Relaxed structures: P-3m1 MgBr2(0001) on P-4m2 AlInP2(112) [zincblende (110)]

11 cells of MgBr2(0001) on 3 of AlInP2(112), with [5-4-10] along [20-1]; the film is strained by +1.9% and −4.1% in the plane and +1.1% along its normal. The learned potential PET-MAD placed the film on the substrate, for up to three pairs of terminations. DFT then relaxed up to 6 Å on each side of the interface, with the rest of the substrate held and the rest of the film rigid, and the same atoms of each slab alone.

The interface (27 Al, 66 Br, 27 In, 33 Mg and 54 P atoms), relaxed in r2SCAN+rVV10:
207
Lattice="5.6563 8.0216 0 -11.3126 8.0216 0 0 0 50.4" pbc="T T F"
P -7.132 5.844 7.534
P -1.476 5.844 7.534
P -7.132 13.866 7.534
P -1.676 2.04 7.696
P -7.332 10.062 7.696
P -1.676 10.062 7.696
In -6.048 7.989 8.213
In -0.392 7.989 8.213
In 5.264 7.989 8.213
Al -0.423 3.911 8.259
Al -6.079 11.933 8.259
Al -0.423 11.933 8.259
P -4.262 3.85 9.735
P 1.394 3.851 9.735
In -2.831 5.938 9.709
In 2.826 5.938 9.709
P -4.262 11.872 9.735
In -2.831 13.959 9.709
Al -8.498 9.967 9.757
Al -2.841 9.967 9.757
Al 2.815 9.967 9.757
P -9.89 8.043 9.927
P -4.234 8.043 9.927
P 1.422 8.043 9.927
P -1.431 1.855 11.71
P -7.088 9.877 11.71
P -1.431 9.877 11.71
Al -5.672 7.956 11.844
Al -0.015 7.956 11.844
Al -5.671 15.978 11.844
In -0.025 3.963 11.852
P -7.113 6.053 11.88
P -1.456 6.053 11.88
P 4.2 6.053 11.88
In -5.681 11.985 11.852
In -0.025 11.985 11.852
P -9.899 7.875 13.734
P -4.242 7.875 13.734
P 1.414 7.875 13.734
Al -2.828 5.96 13.824
Al 2.828 5.96 13.824
In -8.485 9.971 13.824
In -2.828 9.971 13.824
In 2.828 9.971 13.824
Al -2.828 13.982 13.824
P -4.242 4.045 13.914
P 1.414 4.045 13.914
P -4.242 12.067 13.914
P -7.07 5.881 15.74
P -1.414 5.881 15.74
P -7.07 13.903 15.74
Al 0 3.966 15.83
In -5.656 7.977 15.83
In 0 7.977 15.83
Al -5.656 11.988 15.83
Al 0 11.988 15.83
In -5.656 15.999 15.83
P -1.414 2.051 15.92
P -7.07 10.073 15.92
P -1.414 10.073 15.92
P -4.242 3.887 17.745
P 1.414 3.887 17.745
P -4.242 11.908 17.745
In -2.828 5.983 17.835
In 2.828 5.983 17.835
Al -8.485 9.993 17.835
Al -2.828 9.994 17.835
Al 2.828 9.993 17.835
In -2.828 14.004 17.835
P -9.899 8.079 17.925
P -4.242 8.079 17.925
P 1.414 8.079 17.925
P -1.455 1.881 19.781
In -0.018 3.964 19.817
Al -5.669 8 19.817
Al -0.009 7.996 19.823
Al 5.642 8 19.82
P -7.11 9.902 19.778
P -1.448 9.9 19.773
In -5.681 11.991 19.811
In -0.019 11.988 19.814
P -7.08 6.076 19.937
P -1.423 6.074 19.94
P 4.227 6.078 19.943
P -9.893 7.907 21.737
P -4.231 7.905 21.729
P 1.417 7.904 21.748
P -4.244 4.079 21.923
P 1.416 4.076 21.927
Al -2.826 5.992 21.89
Al 2.83 5.991 21.901
In -2.82 10.005 21.939
P -4.239 12.104 21.911
Al -2.826 14.02 21.887
In -8.472 9.998 21.955
In 2.836 10 21.957
Al -0.407 4.021 23.39
Al -6.053 12.035 23.376
Al -0.418 12.051 23.375
In 5.282 7.95 23.488
In -6.027 7.952 23.473
In -0.391 7.967 23.487
P -7.343 5.886 23.954
P -1.684 5.879 23.956
P 3.987 5.864 23.96
P -1.461 2.086 24.116
P -7.108 10.105 24.111
P -1.482 10.127 24.107
Br -3.775 6.51 27.235
Br -4.273 10.151 27.214
Br -4.778 13.801 27.215
Br 0.385 1.395 27.261
Br -3.27 2.872 27.271
Br -0.13 5.028 27.274
Br 2.915 7.259 27.267
Br -7.35 7.956 27.263
Br -0.643 8.658 27.293
Br -7.884 11.633 27.283
Br -1.163 12.318 27.283
Mg -3.402 12.101 28.741
Mg 1.241 3.352 28.806
Mg -2.383 4.817 28.76
Mg -5.974 6.269 28.783
Mg 0.724 6.99 28.816
Mg -9.564 7.723 28.772
Mg -2.901 8.457 28.752
Mg 3.79 9.201 28.765
Mg -6.488 9.928 28.751
Mg 0.202 10.644 28.812
Mg -7.002 13.579 28.757
Br -0.995 3.122 30.286
Br -4.589 4.595 30.309
Br 2.104 5.314 30.319
Br -8.201 6.027 30.284
Br -1.523 6.76 30.286
Br 5.183 7.5 30.275
Br -5.108 8.24 30.278
Br 1.585 8.961 30.32
Br -8.695 9.675 30.3
Br -2.039 10.403 30.282
Br -5.609 11.882 30.263
Br 0.439 1.492 33.565
Br -3.161 2.951 33.565
Br -0.075 5.138 33.565
Br -3.675 6.597 33.565
Br 3.01 7.326 33.565
Br -7.274 8.055 33.565
Br -0.59 8.784 33.565
Br -4.189 10.243 33.565
Br -7.789 11.701 33.565
Br -1.104 12.431 33.565
Br -4.703 13.889 33.565
Mg 1.302 3.445 35.077
Mg -2.298 4.904 35.077
Mg -5.897 6.362 35.077
Mg 0.787 7.091 35.077
Mg -9.497 7.82 35.077
Mg -2.812 8.55 35.077
Mg 3.873 9.279 35.077
Mg -6.411 10.008 35.077
Mg 0.273 10.738 35.077
Mg -3.326 12.196 35.077
Mg -6.926 13.655 35.077
Br -0.921 3.211 36.588
Br -4.521 4.669 36.588
Br 2.164 5.399 36.588
Br -8.12 6.128 36.588
Br -1.436 6.857 36.588
Br 5.249 7.586 36.588
Br -5.035 8.316 36.588
Br 1.65 9.045 36.588
Br -8.635 9.774 36.588
Br -1.95 10.503 36.588
Br -5.549 11.962 36.588
Br 0.478 1.538 39.886
Br -3.121 2.996 39.886
Br -0.036 5.184 39.886
Br -3.635 6.642 39.886
Br 3.049 7.372 39.886
Br -7.235 8.101 39.886
Br -0.55 8.83 39.886
Br -4.149 10.289 39.886
Br -7.749 11.747 39.886
Br -1.064 12.476 39.886
Br -4.664 13.935 39.886
Mg -1.738 1.304 41.4
Mg 1.347 3.492 41.4
Mg -2.252 4.951 41.4
Mg -5.852 6.409 41.4
Mg 0.833 7.138 41.4
Mg -9.451 7.867 41.4
Mg -2.767 8.597 41.4
Mg -6.366 10.055 41.4
Mg 0.319 10.785 41.4
Mg -3.281 12.243 41.4
Mg -6.88 13.701 41.4
Br -0.875 3.261 42.921
Br -4.475 4.719 42.921
Br 2.21 5.449 42.921
Br -8.075 6.178 42.921
Br -1.39 6.907 42.921
Br 5.295 7.636 42.921
Br -4.989 8.365 42.921
Br 1.696 9.095 42.921
Br -8.589 9.824 42.921
Br -1.904 10.553 42.921
Br -5.503 12.012 42.921

The strained slab of P-3m1 MgBr2(0001) alone (66 Br and 33 Mg atoms), relaxed in r2SCAN+rVV10:
99
Lattice="5.6563 8.0216 0 -11.3126 8.0216 0 0 0 28.8" pbc="T T F"
Br 0.36 1.385 6.575
Br -3.242 2.843 6.576
Br -0.158 5.031 6.577
Br -3.753 6.49 6.576
Br 2.93 7.219 6.576
Br -7.353 7.949 6.576
Br -0.671 8.677 6.575
Br -4.269 10.135 6.577
Br -7.869 11.595 6.576
Br -1.182 12.324 6.577
Br -4.783 13.782 6.576
Mg 1.222 3.344 8.095
Mg -2.38 4.801 8.098
Mg -5.975 6.262 8.096
Mg 0.707 6.989 8.095
Mg -9.575 7.72 8.095
Mg -2.89 8.449 8.096
Mg 3.793 9.177 8.096
Mg -6.491 9.908 8.096
Mg 0.194 10.637 8.095
Mg -3.405 12.095 8.095
Mg -7.004 13.553 8.096
Br -0.992 3.111 9.609
Br -4.589 4.571 9.608
Br 2.092 5.299 9.608
Br -8.19 6.03 9.607
Br -1.507 6.759 9.608
Br 5.179 7.487 9.608
Br -5.105 8.218 9.608
Br 1.578 8.944 9.608
Br -8.705 9.675 9.608
Br -2.019 10.406 9.609
Br -5.619 11.862 9.608
Br 0.455 1.526 12.869
Br -3.144 2.984 12.869
Br -0.059 5.172 12.869
Br -3.659 6.63 12.869
Br 3.026 7.36 12.869
Br -7.258 8.089 12.869
Br -0.573 8.818 12.869
Br -4.173 10.277 12.869
Br -7.772 11.735 12.869
Br -1.087 12.464 12.869
Br -4.687 13.923 12.869
Mg -1.767 1.291 14.381
Mg 1.318 3.479 14.381
Mg -2.282 4.937 14.381
Mg -5.881 6.396 14.381
Mg 0.804 7.125 14.381
Mg -9.48 7.854 14.381
Mg -2.796 8.583 14.381
Mg -6.395 10.042 14.381
Mg 0.29 10.771 14.381
Mg -3.31 12.23 14.381
Mg -6.91 13.688 14.381
Br -0.905 3.244 15.892
Br -4.505 4.703 15.892
Br 2.18 5.432 15.892
Br -8.104 6.161 15.892
Br -1.419 6.891 15.892
Br 5.265 7.62 15.892
Br -5.019 8.349 15.892
Br 1.666 9.078 15.892
Br -8.618 9.807 15.892
Br -1.934 10.537 15.892
Br -5.533 11.995 15.892
Br 0.495 1.571 19.19
Br -3.105 3.03 19.19
Br -0.019 5.217 19.19
Br -3.619 6.676 19.19
Br 3.066 7.405 19.19
Br -7.218 8.134 19.19
Br -0.534 8.864 19.19
Br -4.133 10.322 19.19
Br -7.733 11.78 19.19
Br -1.048 12.51 19.19
Br -4.647 13.968 19.19
Mg -1.722 1.338 20.704
Mg 1.363 3.526 20.704
Mg -2.236 4.984 20.704
Mg -5.835 6.442 20.704
Mg 0.849 7.172 20.704
Mg -9.435 7.901 20.704
Mg -2.75 8.63 20.704
Mg -6.35 10.089 20.704
Mg 0.335 10.818 20.704
Mg -3.264 12.276 20.704
Mg -6.864 13.735 20.704
Br -0.859 3.294 22.225
Br -4.459 4.753 22.225
Br 2.226 5.482 22.225
Br -8.058 6.211 22.225
Br -1.373 6.941 22.225
Br 5.311 7.67 22.225
Br -4.973 8.399 22.225
Br 1.712 9.128 22.225
Br -8.572 9.857 22.225
Br -1.888 10.587 22.225
Br -5.487 12.045 22.225
